Relaxed structures: YPtAlGe

Biaxial strain was applied to YPtAlGe in the (001) plane. Positive strain is tensile. Indices refer to the conventional cell of the ordered crystal (Cmcm). The atoms and the rest of the lattice relaxed, so that the only stress is the imposed one.

YPtAlGe (Cmcm), relaxed in r2SCAN (VASP):
{"group": "Cmcm", "cell": {"a": 4.04, "b": 18.155, "c": 4.219}, "sites": [["Al", "4c", 0, 0.252, 0.75], ["Ge", "4c", 0, 0.4639, 0.25], ["Pt", "4c", 0, 0.3297, 0.25], ["Y", "4c", 0, 0.1002, 0.25]]}

YPtAlGe (Cmcm), relaxed in PBEsol (VASP):
{"group": "Cmcm", "cell": {"a": 3.944, "b": 18.067, "c": 4.259}, "sites": [["Al", "4c", 0, 0.2538, 0.75], ["Ge", "4c", 0, 0.4654, 0.25], ["Pt", "4c", 0, 0.3308, 0.25], ["Y", "4c", 0, 0.1, 0.25]]}

YPtAlGe (Cmcm), relaxed in BEEF-vdW (VASP):
{"group": "Cmcm", "cell": {"a": 3.956, "b": 18.43, "c": 4.322}, "sites": [["Al", "4c", 0, 0.2545, 0.75], ["Ge", "4c", 0, 0.4655, 0.25], ["Pt", "4c", 0, 0.3306, 0.25], ["Y", "4c", 0, 0.0993, 0.25]]}

YPtAlGe (Cmcm), -1.5% biaxial strain in the (001) plane, relaxed in r2SCAN (VASP):
{"group": "Cmcm", "cell": {"a": 3.982, "b": 17.904, "c": 4.3}, "sites": [["Al", "4c", 0, 0.2535, 0.75], ["Ge", "4c", 0, 0.4655, 0.25], ["Pt", "4c", 0, 0.3299, 0.25], ["Y", "4c", 0, 0.1005, 0.25]]}

YPtAlGe (Cmcm), -1.5% biaxial strain in the (001) plane, relaxed in PBEsol (VASP):
{"group": "Cmcm", "cell": {"a": 3.886, "b": 17.792, "c": 4.323}, "sites": [["Al", "4c", 0, 0.2552, 0.75], ["Ge", "4c", 0, 0.4664, 0.25], ["Pt", "4c", 0, 0.3307, 0.25], ["Y", "4c", 0, 0.1004, 0.25]]}

YPtAlGe (Cmcm), -1.5% biaxial strain in the (001) plane, relaxed in BEEF-vdW (VASP):
{"group": "Cmcm", "cell": {"a": 3.895, "b": 18.162, "c": 4.384}, "sites": [["Al", "4c", 0, 0.2559, 0.75], ["Ge", "4c", 0, 0.4664, 0.25], ["Pt", "4c", 0, 0.3306, 0.25], ["Y", "4c", 0, 0.0999, 0.25]]}

YPtAlGe (Cmcm), -3% biaxial strain in the (001) plane, relaxed in r2SCAN (VASP):
{"group": "Cmcm", "cell": {"a": 3.921, "b": 17.632, "c": 4.36}, "sites": [["Al", "4c", 0, 0.2547, 0.75], ["Ge", "4c", 0, 0.4666, 0.25], ["Pt", "4c", 0, 0.3299, 0.25], ["Y", "4c", 0, 0.101, 0.25]]}

YPtAlGe (Cmcm), -3% biaxial strain in the (001) plane, relaxed in PBEsol (VASP):
{"group": "Cmcm", "cell": {"a": 3.827, "b": 17.521, "c": 4.383}, "sites": [["Al", "4c", 0, 0.2566, 0.75], ["Ge", "4c", 0, 0.4674, 0.25], ["Pt", "4c", 0, 0.3306, 0.25], ["Y", "4c", 0, 0.1008, 0.25]]}

YPtAlGe (Cmcm), -3% biaxial strain in the (001) plane, relaxed in BEEF-vdW (VASP):
{"group": "Cmcm", "cell": {"a": 3.835, "b": 17.885, "c": 4.447}, "sites": [["Al", "4c", 0, 0.2574, 0.75], ["Ge", "4c", 0, 0.4674, 0.25], ["Pt", "4c", 0, 0.3305, 0.25], ["Y", "4c", 0, 0.1003, 0.25]]}

YPtAlGe (Cmcm), -4.5% biaxial strain in the (001) plane, relaxed in r2SCAN (VASP):
{"group": "Cmcm", "cell": {"a": 3.861, "b": 17.359, "c": 4.415}, "sites": [["Al", "4c", 0, 0.256, 0.75], ["Ge", "4c", 0, 0.4675, 0.25], ["Pt", "4c", 0, 0.3297, 0.25], ["Y", "4c", 0, 0.1014, 0.25]]}

YPtAlGe (Cmcm), -4.5% biaxial strain in the (001) plane, relaxed in PBEsol (VASP):
{"group": "Cmcm", "cell": {"a": 3.768, "b": 17.25, "c": 4.444}, "sites": [["Al", "4c", 0, 0.258, 0.25], ["Ge", "4c", 0, 0.4686, 0.75], ["Pt", "4c", 0, 0.3304, 0.75], ["Y", "4c", 0, 0.1009, 0.75]]}

YPtAlGe (Cmcm), -4.5% biaxial strain in the (001) plane, relaxed in BEEF-vdW (VASP):
{"group": "Cmcm", "cell": {"a": 3.776, "b": 17.608, "c": 4.508}, "sites": [["Al", "4c", 0, 0.2587, 0.75], ["Ge", "4c", 0, 0.4685, 0.25], ["Pt", "4c", 0, 0.3304, 0.25], ["Y", "4c", 0, 0.1005, 0.25]]}

YPtAlGe (Cmcm), -4.5% biaxial strain in the (001) plane, other dimensions held, relaxed in r2SCAN (VASP):
{"group": "Cmcm", "cell": {"a": 3.861, "b": 17.359, "c": 4.212}, "sites": [["Al", "4c", 0, 0.2544, 0.75], ["Ge", "4c", 0, 0.4671, 0.25], ["Pt", "4c", 0, 0.3306, 0.25], ["Y", "4c", 0, 0.1005, 0.25]]}

YPtAlGe (Cmcm), -4.5% biaxial strain in the (001) plane, other dimensions held, relaxed in PBEsol (VASP):
{"group": "Cmcm", "cell": {"a": 3.768, "b": 17.25, "c": 4.259}, "sites": [["Al", "4c", 0, 0.2565, 0.25], ["Ge", "4c", 0, 0.468, 0.75], ["Pt", "4c", 0, 0.3312, 0.75], ["Y", "4c", 0, 0.1004, 0.75]]}

YPtAlGe (Cmcm), -4.5% biaxial strain in the (001) plane, other dimensions held, relaxed in BEEF-vdW (VASP):
{"group": "Cmcm", "cell": {"a": 3.776, "b": 17.608, "c": 4.321}, "sites": [["Al", "4c", 0, 0.2572, 0.75], ["Ge", "4c", 0, 0.4679, 0.25], ["Pt", "4c", 0, 0.3312, 0.25], ["Y", "4c", 0, 0.1, 0.25]]}
